Relaxed surfaces of Ti5Si3Te (P21/c)

Miller indices refer to the conventional cell with roughly a = 13.4 Å, b = 6.7 Å, c = 6.6 Å, beta = 95.1°. A slab's termination, or an adsorbate's site, needn't be the most stable one. Unless it was free, the lattice is the bulk crystal's, which may come from another functional.

A (100) slab (12 Si, 4 Te and 20 Ti atoms), relaxed in r2SCAN:
36
Lattice="6.6138 0 0 0 6.691 0 0 0 26.7515" pbc="T T F"
Te 2.14 0.024 7.267
Te 5.447 3.321 7.267
Ti 4.316 1.125 8.648
Ti 1.009 2.221 8.648
Ti 3.314 4.562 8.621
Ti 0.007 5.474 8.621
Ti 2.192 0.012 10.242
Si 6.314 0.778 10.213
Si 3.007 2.567 10.213
Ti 5.499 3.334 10.242
Si 1.338 4.24 10.31
Si 4.645 5.797 10.31
Ti 4.345 1.196 11.805
Ti 1.038 2.149 11.805
Ti 3.293 4.517 12.161
Ti 6.6 5.519 12.161
Si 2.162 0.199 12.879
Si 5.468 3.147 12.879
Si 1.145 3.544 13.873
Si 4.452 6.492 13.873
Ti 0.014 1.172 14.59
Ti 3.321 2.174 14.59
Ti 5.576 4.542 14.946
Ti 2.269 5.495 14.946
Si 1.969 0.894 16.441
Si 5.276 2.451 16.441
Ti 1.115 3.357 16.51
Si 3.606 4.124 16.538
Si 0.3 5.913 16.538
Ti 4.422 6.679 16.51
Ti 6.606 1.217 18.13
Ti 3.299 2.129 18.13
Ti 5.605 4.47 18.103
Ti 2.298 5.566 18.103
Te 1.167 3.37 19.485
Te 4.474 6.667 19.485

A (011) slab (36 Si, 12 Te and 60 Ti atoms), relaxed in r2SCAN:
108
Lattice="9.4081 0 0 0.7306 13.3091 0 0 0 29.1489" pbc="T T F"
Si 3.986 3.25 7.44
Te 4.05 7.504 8.073
Te 8.299 7.669 8.122
Si 0.323 3.494 8.405
Ti 2.175 1.851 8.524
Si 7.348 3.366 8.458
Ti 2.452 4.914 8.587
Ti 5.504 1.506 8.692
Ti 5.425 4.949 8.669
Ti 1.462 8.017 8.831
Ti 1.364 12.488 8.814
Si 8.241 12.893 8.835
Ti 3.889 10.253 9.021
Ti 8.541 10.356 8.98
Si 4.001 12.947 9.011
Ti 6.219 8.68 9.702
Si 3.921 3.207 9.811
Ti 6.112 11.824 9.773
Ti 8.597 1.666 9.901
Si 1.495 10.268 9.947
Ti 8.569 5.075 9.963
Si 1.36 0.668 10.709
Ti 1.548 3.281 10.845
Si 6.376 0.519 10.938
Ti 6.26 3.232 10.883
Te 1.53 6.171 10.866
Te 6.22 6.151 10.993
Ti 3.121 8.519 11.04
Ti 9.28 8.549 11.029
Si 5.039 10.19 11.33
Si 7.453 10.291 11.295
Ti 3.117 11.777 11.356
Ti 9.339 12.111 11.35
Ti 3.874 1.251 11.527
Ti 3.85 4.858 11.715
Si 8.651 3.223 11.975
Si 1.49 10.082 12.388
Ti 6.295 8.447 12.729
Ti 6.27 12.039 12.993
Ti 6.999 1.552 13.095
Ti 0.801 1.191 13.176
Si 2.674 3.051 13.172
Si 5.068 3.127 13.162
Ti 0.79 4.799 13.296
Ti 7.063 4.77 13.279
Te 3.905 7.202 13.403
Te 8.644 7.194 13.422
Ti 3.882 10.082 13.617
Ti 8.601 10.077 13.627
Si 3.757 12.748 13.586
Si 8.761 12.726 13.892
Ti 1.57 8.371 14.315
Si 8.667 3 14.41
Ti 1.531 11.6 14.391
Si 6.23 10.047 14.739
Ti 3.958 1.448 14.758
Ti 3.919 4.677 14.834
Si 6.137 0.322 15.257
Ti 1.607 2.966 15.532
Ti 6.297 2.971 15.522
Si 1.732 0.3 15.563
Te 1.584 5.846 15.746
Te 6.253 5.854 15.727
Ti 4.699 8.249 15.853
Ti 7.834 8.278 15.87
Si 9.829 9.921 15.987
Si 2.815 9.997 15.977
Ti 4.689 11.857 15.973
Ti 7.898 11.496 16.054
Ti 8.628 1.009 16.156
Ti 8.602 4.601 16.42
Si 3.999 2.965 16.761
Si 6.247 9.824 17.173
Ti 1.639 8.19 17.434
Ti 1.615 11.797 17.622
Ti 5.558 0.937 17.799
Ti 2.372 1.271 17.793
Si 0.451 2.858 17.819
Si 7.444 2.757 17.854
Ti 2.369 4.529 18.109
Ti 5.618 4.499 18.12
Te 8.677 6.896 18.156
Si 8.521 12.529 18.211
Te 3.959 6.877 18.283
Ti 3.941 9.767 18.304
Ti 8.638 9.816 18.266
Si 4.129 12.38 18.44
Si 3.994 2.78 19.202
Ti 6.329 7.972 19.186
Ti 6.3 11.382 19.248
Si 1.568 9.841 19.338
Ti 8.785 1.224 19.376
Ti 8.678 4.368 19.447
Si 1.489 0.101 20.137
Ti 1.6 2.795 20.128
Ti 6.356 2.692 20.169
Si 6.657 0.155 20.314
Ti 4.126 0.56 20.335
Ti 4.027 5.031 20.318
Ti 9.472 8.099 20.48
Ti 9.393 11.542 20.457
Ti 3.037 8.134 20.562
Ti 3.315 11.197 20.625
Si 5.166 9.554 20.744
Si 7.549 9.682 20.691
Te 6.598 5.379 21.027
Te 1.439 5.544 21.076
Si 1.503 9.797 21.709

A (012) slab (48 Si, 16 Te and 80 Ti atoms), relaxed in r2SCAN:
144
Lattice="13.3291 0 0 -0.5157 14.9183 0 0 0 26.5205" pbc="T T F"
Te 7.639 2.548 7.036
Si 3.27 3.261 7.505
Si 2.99 6.874 7.528
Ti 10.339 2.33 7.672
Si 12.913 2.882 7.849
Si 9.984 14.717 7.914
Si 10.227 10.767 7.952
Ti 1.343 4.888 8.21
Te 5.648 14.213 8.164
Ti 4.698 5.187 8.27
Te 7.252 6.833 8.311
Ti 8.509 12.653 8.374
Si 0.236 14.171 8.403
Ti 1.683 1.627 8.607
Ti 4.908 1.753 8.607
Ti 2.8 14.09 8.608
Ti 0.851 11.673 8.806
Ti 11.473 12.809 8.785
Ti 8.545 9.218 8.919
Ti 8.447 4.26 9.039
Ti 1.436 8.184 9.026
Ti 4.629 11.837 8.985
Ti 10.038 6.813 9.126
Ti 8.549 0.915 9.24
Ti 11.615 4.538 9.229
Si 12.686 6.822 9.244
Ti 4.551 8.036 9.166
Ti 11.891 9.441 9.532
Si 2.935 10.058 9.548
Ti 12.142 1.019 9.683
Si 2.895 6.183 9.798
Te 6.979 11.068 10.048
Si 0.346 3.345 10.113
Ti 3.048 3.604 10.125
Si 10.148 2.666 10.193
Te 5.939 3.739 10.238
Si 9.673 14.002 10.177
Si 3.228 0.945 10.411
Si 2.658 12.294 10.466
Ti 9.815 11.337 10.565
Si 12.43 11.645 10.748
Si 9.896 8.714 10.896
Si 9.889 4.959 10.97
Ti 0.717 13.957 11.014
Ti 4.401 14.018 11.032
Ti 8.12 6.802 11.245
Si 0.166 8.167 11.314
Ti 0.964 5.551 11.418
Ti 2.805 8.098 11.524
Ti 1.174 10.464 11.487
Ti 4.42 10.713 11.556
Te 7.156 0.678 11.658
Ti 4.545 5.706 11.654
Ti 11.417 6.812 11.66
Te 5.674 8.226 11.693
Ti 1.457 2.082 11.938
Ti 8.239 3.214 11.859
Ti 7.909 13.101 11.853
Ti 9.998 0.848 12.045
Ti 11.155 13.41 12.116
Ti 4.685 2.149 12.183
Ti 11.818 3.354 12.223
Si 12.676 0.77 12.303
Ti 7.995 9.788 12.325
Si 2.923 3.988 12.645
Ti 11.584 9.892 12.646
Si 3.02 0.167 12.687
Si -0.103 12.271 12.974
Ti 2.572 12.522 13.033
Si 9.594 7.933 13.131
Si 9.627 11.574 13.137
Te 6.868 5.232 13.265
Te 5.43 12.601 13.255
Si 2.671 6.258 13.383
Si 2.704 9.9 13.39
Ti 9.726 5.311 13.488
Si 12.401 5.562 13.546
Si 9.794 2.748 13.834
Ti 0.714 7.94 13.874
Si 9.375 13.845 13.876
Si 0.137 2.144 14.218
Ti 4.303 8.045 14.195
Ti 8.129 0.765 14.337
Ti 0.479 14.478 14.298
Ti 1.143 4.422 14.404
Ti 2.815 2.066 14.476
Ti 11.357 0.832 14.582
Ti 4.389 4.732 14.667
Ti 4.059 14.618 14.661
Te 6.623 9.606 14.827
Te 5.657 2.237 14.863
Ti 0.881 11.02 14.861
Ti 7.752 12.127 14.867
Ti 7.877 7.12 14.964
Ti 11.124 7.368 15.034
Ti 9.492 9.735 14.997
Ti 11.334 12.282 15.102
Si 12.131 9.666 15.207
Ti 4.178 11.03 15.275
Ti 7.897 3.814 15.489
Ti 11.581 3.875 15.506
Si 2.402 9.119 15.624
Si 2.409 12.873 15.55
Si -0.132 6.188 15.773
Ti 2.482 6.496 15.956
Si 9.585 1.969 16.109
Si 9.64 5.538 16.055
Si 2.665 0.248 16.328
Si 2.625 3.83 16.343
Te 6.359 14.094 16.283
Ti 9.249 14.229 16.396
Si 11.952 14.488 16.408
Te 5.319 6.765 16.472
Si 9.403 11.65 16.722
Ti 0.671 1.896 16.837
Si 9.363 7.775 16.973
Ti 0.406 8.392 16.988
Ti 4.264 2 17.281
Si 12.941 11.011 17.276
Ti 0.682 13.294 17.292
Ti 7.746 9.796 17.355
Ti 2.259 11.02 17.394
Ti 7.668 5.996 17.536
Ti 10.861 9.648 17.495
Ti 3.851 13.573 17.482
Ti 3.753 8.615 17.602
Ti 0.825 5.023 17.736
Ti 11.447 6.16 17.715
Ti 7.905 1.161 17.913
Ti 11.13 1.288 17.914
Ti 9.497 3.743 17.913
Si 12.061 3.661 18.117
Ti 3.788 5.179 18.147
Te 5.045 11 18.21
Ti 7.6 12.646 18.251
Ti 10.955 12.945 18.311
Te 6.649 3.62 18.356
Si 2.314 3.116 18.606
Si 2.071 7.065 18.569
Si 13.23 0.033 18.671
Ti 2.475 0.584 18.849
Si 9.308 10.959 18.992
Si 9.027 14.572 19.015
Te 5.174 0.366 19.484

A (021) slab (48 Si, 16 Te and 80 Ti atoms), relaxed in r2SCAN:
144
Lattice="13.3291 0 0 -1.0314 14.7878 0 0 0 27.7434" pbc="T T F"
Si 2.305 13.606 7.339
Si 2.428 9.657 7.544
Te 5.614 2.806 7.925
Ti 0.936 11.63 7.988
Ti 3.856 11.658 8.1
Te 6.685 10.078 8.266
Ti 1.506 0.227 8.627
Ti 4.669 0.406 8.647
Ti 2.833 2.667 8.592
Si -0.026 2.4 8.743
Ti 0.784 4.858 8.905
Ti 4.65 5.179 8.855
Ti 9.357 10.582 8.965
Si 12.232 10.629 9.072
Si 9.394 13.167 9.136
Si 10.525 2.217 9.2
Ti 0.724 8.542 9.245
Ti 4.225 8.827 9.194
Te 7.209 5.918 9.535
Si 2.659 6.769 9.458
Ti 8.894 0.344 9.585
Si 2.354 10.491 9.782
Si -0.418 13.009 9.778
Te 5.242 13.332 9.829
Ti 12.107 0.325 10.048
Si 12.336 6.479 10.018
Ti 2.241 13.069 10.035
Ti 8.577 3.496 10.115
Ti 9.825 6.159 10.319
Ti 11.116 8.793 10.312
Si 3.054 0.851 10.433
Si 2.821 4.536 10.366
Ti 7.889 8.486 10.356
Ti 11.924 3.889 10.612
Ti 7.606 11.851 10.609
Ti 4.626 2.866 10.833
Ti 1.336 2.664 10.938
Ti 10.891 12.056 10.922
Ti 4.381 6.235 11.382
Ti 0.423 10.979 11.443
Si 9.122 13.882 11.383
Te 7.178 1.537 11.473
Ti 1.112 6.043 11.516
Ti 2.519 8.589 11.502
Si 9.362 10.205 11.481
Ti 4.039 11.263 11.501
Te 5.414 8.796 11.645
Si -0.162 8.348 11.669
Ti 10.063 1.708 11.801
Ti 0.186 14.366 12.004
Ti 3.8 14.634 12.022
Si 12.684 1.807 12.149
Si 9.872 4.33 12.078
Si 9.631 7.921 12.191
Ti 7.969 6.058 12.555
Si 2.184 12.73 12.577
Si 2.971 1.592 12.671
Si 0.165 4.104 12.796
Ti 11.601 6.287 12.762
Ti 2.813 4.151 12.987
Te 5.682 4.421 12.979
Te 6.358 11.832 13.111
Ti 7.729 9.382 13.241
Si 11.893 12.31 13.176
Ti 7.395 14.433 13.203
Ti 10.616 14.612 13.249
Si 2.39 10.441 13.308
Ti 9.217 12.049 13.281
Si 2.702 6.681 13.375
Ti 11.307 9.694 13.374
Ti 8.18 3.062 13.634
Ti 11.376 3.256 13.862
Ti 0.921 8.505 13.881
Ti 4.118 8.698 14.109
Si 9.908 1.319 14.435
Ti 0.991 2.066 14.369
Si 9.596 5.079 14.368
Ti 4.569 2.378 14.502
Ti 0.651 11.936 14.494
Ti 3.871 12.115 14.541
Ti 2.049 14.499 14.463
Si -0.627 14.238 14.567
Te 4.908 14.716 14.633
Te 6.616 7.339 14.764
Ti 9.485 7.609 14.757
Si 12.133 7.656 14.948
Ti 0.697 5.474 14.981
Si 9.327 10.168 15.073
Ti 4.329 5.702 15.188
Si 9.082 13.818 15.166
Si 2.667 3.839 15.552
Si -0.386 9.953 15.594
Si 2.426 7.43 15.665
Ti 7.467 11.914 15.722
Ti 11.081 12.182 15.739
Ti 2.235 10.052 15.942
Te 6.884 2.964 16.099
Si 12.46 3.413 16.075
Ti 8.259 0.497 16.242
Ti 9.779 3.171 16.241
Ti 11.186 5.718 16.228
Ti 11.874 0.781 16.3
Si 2.936 1.555 16.262
Te 5.12 10.223 16.271
Ti 7.917 5.526 16.361
Si 2.144 12.666 16.361
Ti 10.962 9.096 16.805
Ti 0.375 14.492 16.821
Ti 7.671 8.895 16.91
Ti 0.373 7.872 17.131
Ti 3.66 14.697 17.134
Si 9.244 10.909 17.311
Ti 1.182 2.967 17.431
Ti 4.409 3.275 17.387
Ti 2.472 5.601 17.424
Si 9.477 7.225 17.377
Ti 3.721 8.265 17.629
Si -0.038 5.281 17.725
Ti 0.19 11.436 17.695
Ti 9.025 13.479 17.709
Te 6.024 13.216 17.914
Si 9.944 1.269 17.961
Si 11.684 13.539 17.966
Te 5.089 5.842 18.208
Ti 3.404 11.416 18.159
Si 9.639 4.991 18.285
Ti 8.073 2.934 18.549
Ti 11.573 3.218 18.498
Si 1.773 9.543 18.543
Si 1.872 13.381 18.607
Si 0.066 1.132 18.672
Ti 2.941 1.178 18.778
Ti 11.513 6.902 18.838
Ti 7.648 6.582 18.888
Si 12.324 9.36 19.001
Ti 7.629 11.354 19.096
Ti 10.792 11.533 19.116
Ti 9.465 9.093 19.151
Te 5.613 1.683 19.477
Ti 8.441 0.102 19.643
Ti 11.362 0.13 19.755
Te 6.684 8.954 19.818
Si 9.869 2.103 20.199
Si 8.961 12.942 20.404

A (11-3) slab (60 Si, 20 Te and 100 Ti atoms), relaxed in r2SCAN:
180
Lattice="14.9143 0 0 5.448 18.896 0 0 0 24.5556" pbc="T T F"
Te 13.737 15.505 7.057
Si 9.448 17.732 7.329
Te 3.707 5.921 7.378
Ti 15.238 9.171 7.426
Ti 14.067 12.82 7.692
Si 2.348 2.023 7.84
Si 14.825 6.773 7.82
Ti 12.624 8.05 7.802
Ti 16.182 4.515 7.866
Si 7.253 8.437 7.878
Ti 11.336 14.009 7.88
Ti 11.359 3.501 8.002
Te 6.42 3.588 7.971
Ti 4.698 1.109 8.105
Si 13.218 10.421 8.14
Ti 10.597 10.98 8.122
Si 8.959 12.982 8.13
Te 16.72 13.156 8.121
Ti 11.635 16.879 8.091
Si 6.482 15.801 8.233
Si 17.892 16.831 8.206
Ti 15.602 17.703 8.188
Ti 13.245 0.528 8.257
Si 13.763 3.138 8.282
Si 11.219 6.01 8.277
Si 5.504 11.992 8.315
Ti 8.555 1.892 8.366
Ti 4.297 14.318 8.413
Ti 8.907 4.85 8.49
Ti 8.957 15.509 8.479
Ti 7.254 18.39 8.606
Ti 5.082 9.474 8.732
Ti 7.765 10.807 8.665
Si 10.892 1.114 8.835
Ti 6.324 6.31 8.824
Ti 9.566 7.95 8.971
Ti 3.625 3.77 9.3
Ti 2.019 6.949 9.329
Te 17.061 9.748 9.327
Si 12.37 12.245 9.458
Te 6.81 0.157 9.582
Ti 13.68 5.35 9.691
Ti 0.697 2.414 9.757
Ti 14.389 8.451 9.852
Ti 14.837 11.479 9.911
Ti 6.833 13.701 9.903
Ti 13.346 14.521 9.948
Ti 4.871 16.714 9.906
Si 3.027 1.289 10.009
Si 9.989 3.031 10.028
Si 10.926 15.406 9.95
Ti 9.663 17.827 9.993
Ti 3.612 12.117 10.132
Ti 17.056 15.175 10.096
Si 11.922 7.417 10.204
Si 9.477 10.113 10.307
Si 14.529 0.257 10.368
Si 1.451 4.692 10.363
Si 7.376 16.459 10.373
Si 8.279 6.372 10.485
Ti 11.976 9.918 10.47
Si 5.989 11.117 10.486
Ti 10.074 12.863 10.538
Ti 17.396 18.219 10.453
Te 4.601 7.479 10.614
Ti 7.2 8.742 10.554
Te 14.848 16.838 10.609
Ti 12.566 2.278 10.682
Ti 10.631 5.311 10.736
Ti 7.691 3.839 10.797
Ti 9.324 0.736 10.905
Si 4.502 14.363 10.954
Si 15.393 6.616 11.415
Ti 5.068 1.364 11.535
Ti 12.109 17.058 11.534
Te 5.024 4.131 11.738
Te 15.321 13.516 11.741
Ti 9.235 15.69 11.835
Ti 7.324 18.675 11.824
Si 14.048 9.952 11.926
Ti 2.503 2.826 11.995
Ti 9.792 8.078 12.05
Ti 12.749 12.251 11.998
Si 18.411 16.285 12.012
Ti 16.389 8.884 12.122
Ti 7.934 11.114 12.104
Si 11.561 14.544 12.071
Si 14.957 1.789 12.236
Si 12.471 4.472 12.161
Ti 2.862 5.813 12.184
Si 7.946 13.587 12.319
Ti 6.514 6.492 12.434
Ti 5.127 9.563 12.372
Si 10.432 10.904 12.394
Si 11.342 0.832 12.485
Ti 14.969 4.262 12.452
Ti 13.111 7.298 12.506
Si 9.941 17.988 12.544
Ti 10.154 3.125 12.558
Si 8.855 5.424 12.63
Ti 5.486 12.551 12.561
Ti 6.113 15.597 12.732
Ti 19.116 18.582 12.721
Te 7.582 1.86 12.815
Te 17.879 11.245 12.818
Ti 17.835 14.012 13.021
Ti 16.242 17.215 13.022
Si 7.511 8.76 13.141
Si 3.487 1.013 13.602
Ti 13.579 14.64 13.65
Ti 12.272 10.066 13.82
Ti 15.212 11.537 13.759
Te 3.388 7.897 13.942
Ti 10.338 13.098 13.873
Te 13.504 17.434 13.947
Ti 12.829 2.513 14.018
Ti 15.703 6.634 14.002
Si 2 4.259 14.07
Ti 10.927 5.459 14.086
Si 14.624 9.005 14.071
Ti 10.955 16.053 14.103
Si 13.426 5.264 14.248
Si 6.538 10.684 14.193
Si 8.374 15.119 14.188
Si 6.061 17.813 14.183
Ti 4.377 3.259 14.424
Si 10.982 7.959 14.352
Ti 5.847 0.201 14.459
Si 12.914 12.345 14.528
Si 4.962 14.087 14.546
Ti 9.557 0.855 14.608
Ti 8.066 3.897 14.645
Ti 18.688 16.446 14.563
Ti 8.566 17.558 14.649
Si 17.425 18.866 14.606
Ti 1.156 1.676 14.653
Ti 8.515 6.925 14.704
Ti 7.292 12.962 14.798
Ti 9.223 10.026 14.864
Te 16.093 15.219 14.973
Si 10.533 3.131 15.098
Te 5.842 5.628 15.229
Ti 5.97 8.428 15.227
Ti 4.364 11.606 15.256
Ti 13.338 7.426 15.585
Ti 16.579 9.066 15.731
Si 12.011 14.262 15.721
Ti 2.907 5.902 15.823
Ti 15.138 4.569 15.891
Ti 6.182 15.882 15.95
Ti 3.691 1.058 16.142
Ti 13.996 10.526 16.066
Ti 19.394 18.763 16.077
Si 2.485 3.384 16.241
Ti 14.348 13.485 16.19
Si 11.685 9.366 16.278
Si 9.14 12.238 16.273
Ti 9.659 14.848 16.298
Si 10.459 17.441 16.349
Si 6.954 18.471 16.323
Te 6.183 2.22 16.435
Si 13.945 2.394 16.426
Ti 12.306 4.397 16.434
Si 9.685 4.955 16.416
Ti 12.749 16.57 16.368
Ti 18.205 14.267 16.451
Ti 16.716 17.394 16.465
Te 16.483 11.788 16.584
Ti 11.545 11.876 16.553
Ti 11.568 1.367 16.675
Si 15.65 6.939 16.677
Si 8.078 8.603 16.735
Ti 6.721 10.861 16.69
Si 5.641 13.353 16.715
Ti 10.279 7.327 16.753
Ti 8.836 2.556 16.863
Ti 7.665 6.205 17.13
Te 4.281 9.455 17.177
Si 18.903 16.54 17.227
Te 14.614 18.767 17.499

A (13-1) slab (60 Si, 20 Te and 100 Ti atoms), relaxed in r2SCAN:
180
Lattice="14.4105 0 0 -6.7349 19.4819 0 0 0 24.4159" pbc="T T F"
Te 9.176 8.27 6.823
Te -1.029 19.305 7.021
Si -4.879 16.558 7.286
Ti 13.258 3.096 7.526
Si 3.103 16.998 7.508
Si 13.416 0.491 7.585
Te 8.608 2.255 7.591
Ti 5.882 2.502 7.624
Ti 6.919 6.613 7.636
Ti 0.304 6.314 7.711
Ti 3.27 0.938 7.987
Si -0.652 8.621 8.027
Ti 7.431 10.476 7.969
Si 7.954 13.038 8.02
Si 1.541 13.432 7.995
Ti 11.573 7.383 8.126
Si 5.606 8.698 8.059
Si 3.304 9.7 8.106
Si 5.044 11.346 8.139
Te -2.369 11.907 8.075
Ti -4.174 14.238 8.129
Ti -2.812 17.584 8.126
Ti 11.143 1.381 8.173
Ti 10.491 4.182 8.221
Si 4.917 4.9 8.246
Ti 0.289 11.07 8.21
Ti 2.273 4.099 8.273
Ti 3.587 7.088 8.284
Si 0.832 1.888 8.407
Ti 3.815 14.692 8.357
Ti 7.564 15.539 8.419
Ti 1.02 15.896 8.428
Ti 5.327 17.909 8.508
Ti -5.723 18.68 8.498
Ti 2.017 19.031 8.546
Si -1.693 5.211 8.709
Si 4.232 2.849 9.415
Te -1.943 15.362 9.38
Ti 8.146 8.373 9.476
Ti 1.459 8.764 9.515
Ti 9.598 11.631 9.544
Ti 2.913 11.862 9.548
Te 8.507 5.593 9.637
Si 12.134 3.116 9.789
Si 1.604 6.152 9.756
Ti 5.277 0.592 9.913
Ti 6.519 3.764 10.011
Ti 6.211 12.83 10.044
Ti -0.25 13.126 9.956
Si 5.546 15.717 9.958
Ti -4.683 16.382 10.029
Si -3.746 18.846 10.027
Ti 5.806 6.757 10.085
Ti -1.483 9.977 10.055
Si 8.676 13.968 10.133
Si 2.043 14.317 10.143
Si 3.99 19.283 10.118
Ti -0.812 7.064 10.247
Ti 3.079 16.783 10.169
Si 7.333 17.487 10.189
Ti 13.28 0.859 10.288
Ti 4.956 9.696 10.338
Ti 0.139 4.061 10.408
Te 0.382 17.831 10.393
Ti 2.284 1.784 10.51
Te 10.883 8.127 10.591
Si 7.484 10.597 10.568
Ti 9.948 2.206 10.662
Ti 3.621 4.982 10.679
Si 0.818 10.933 10.729
Ti 11.195 5.311 10.8
Si 3.352 7.621 10.784
Ti -3.58 14.148 11.499
Ti -2.28 17.318 11.504
Te 7.287 1.671 11.603
Ti 4.076 14.493 11.585
Si 6.882 8.535 11.66
Si 4.197 11.871 11.727
Ti 5.336 17.733 11.692
Si 0.192 8.872 11.815
Te -3.263 11.405 11.836
Ti 7.563 15.431 11.97
Ti -5.554 18.63 12.035
Si 3.671 0.257 12.125
Si 0.385 1.997 12.12
Ti 4.61 2.668 12.07
Si 5.657 5.041 12.129
Ti 1.104 15.692 12.075
Ti 2.332 18.915 12.115
Ti 8.464 12.419 12.174
Ti 1.77 12.791 12.242
Si 11.312 0.687 12.287
Ti 12.359 3.06 12.346
Si 2.173 3.731 12.296
Si -1.113 5.471 12.291
Ti 7.902 6.295 12.301
Ti 9.13 9.518 12.341
Ti 1.377 6.58 12.381
Ti 2.671 9.779 12.446
Te -0.914 13.805 12.58
Si -4.369 16.337 12.601
Ti 4.898 7.477 12.724
Si 6.037 13.339 12.689
Te 9.682 4.057 12.813
Ti 6.158 10.717 12.831
Si 3.352 16.675 12.756
Ti -1.897 7.891 12.912
Ti -0.596 11.062 12.917
Ti 5.774 0.417 13.616
Si 6.882 17.589 13.631
Ti 13.348 0.746 13.737
Si 9.416 14.277 13.686
Ti 7.021 3.522 13.754
Si 2.75 14.612 13.848
Te -0.649 17.083 13.825
Ti 0.275 3.944 13.906
Ti 2.419 1.667 14.008
Te 9.852 7.379 14.023
Ti 3.689 4.868 14.128
Ti 5.278 15.514 14.078
Si 2.901 7.723 14.227
Ti 7.155 8.426 14.247
Ti -3.364 18.145 14.169
Si 6.244 5.927 14.298
Si 8.191 10.893 14.273
Si 1.558 11.241 14.283
Ti 4.428 18.453 14.331
Ti 10.45 1.964 14.404
Si -0.43 6.363 14.389
Ti 0.506 8.828 14.387
Ti 4.023 12.38 14.372
Ti -2.693 15.233 14.361
Ti 11.692 5.136 14.503
Si 4.688 9.493 14.458
Ti -3.927 12.083 14.459
Si 4.835 2.612 14.627
Si -5.78 19.058 14.66
Te 8.462 0.135 14.779
Ti 7.321 13.347 14.868
Ti 0.636 13.579 14.872
Ti -5.635 16.445 14.901
Ti 2.088 16.837 14.94
Si 12.737 2.879 15.001
Te -2.233 9.848 15.036
Si 4.252 0.517 15.707
Ti 8.217 6.178 15.87
Ti 1.546 6.53 15.918
Ti 4.907 7.301 15.908
Si 1.727 3.84 16.009
Ti 9.214 9.313 15.988
Ti 2.67 9.671 15.997
Ti 0.286 1.629 16.143
Ti 6.419 10.518 16.059
Ti 6.647 18.122 16.132
Si 12.052 0.828 16.17
Ti 6.478 1.546 16.195
Ti 5.826 4.347 16.243
Ti -4.465 14.14 16.206
Ti -1.365 7.625 16.289
Ti -0.003 10.972 16.287
Te -1.808 13.302 16.341
Si 5.19 13.864 16.277
Si 6.93 15.51 16.31
Ti -1.339 17.827 16.29
Ti -0.711 4.79 16.429
Si 8.693 11.778 16.421
Si 2.28 12.172 16.396
Ti 2.803 14.734 16.447
Si 4.628 16.512 16.357
Si -3.525 16.588 16.389
Ti -4.481 18.896 16.705
Ti 11.087 3.226 16.792
Te 8.361 3.473 16.825
Si 3.553 5.237 16.831
Ti 3.315 18.597 16.78
Ti 3.711 2.632 16.89
Si 7.131 8.212 16.908
Si 0.703 8.652 17.13
Te 11.263 5.905 17.395
Te 1.058 16.94 17.593
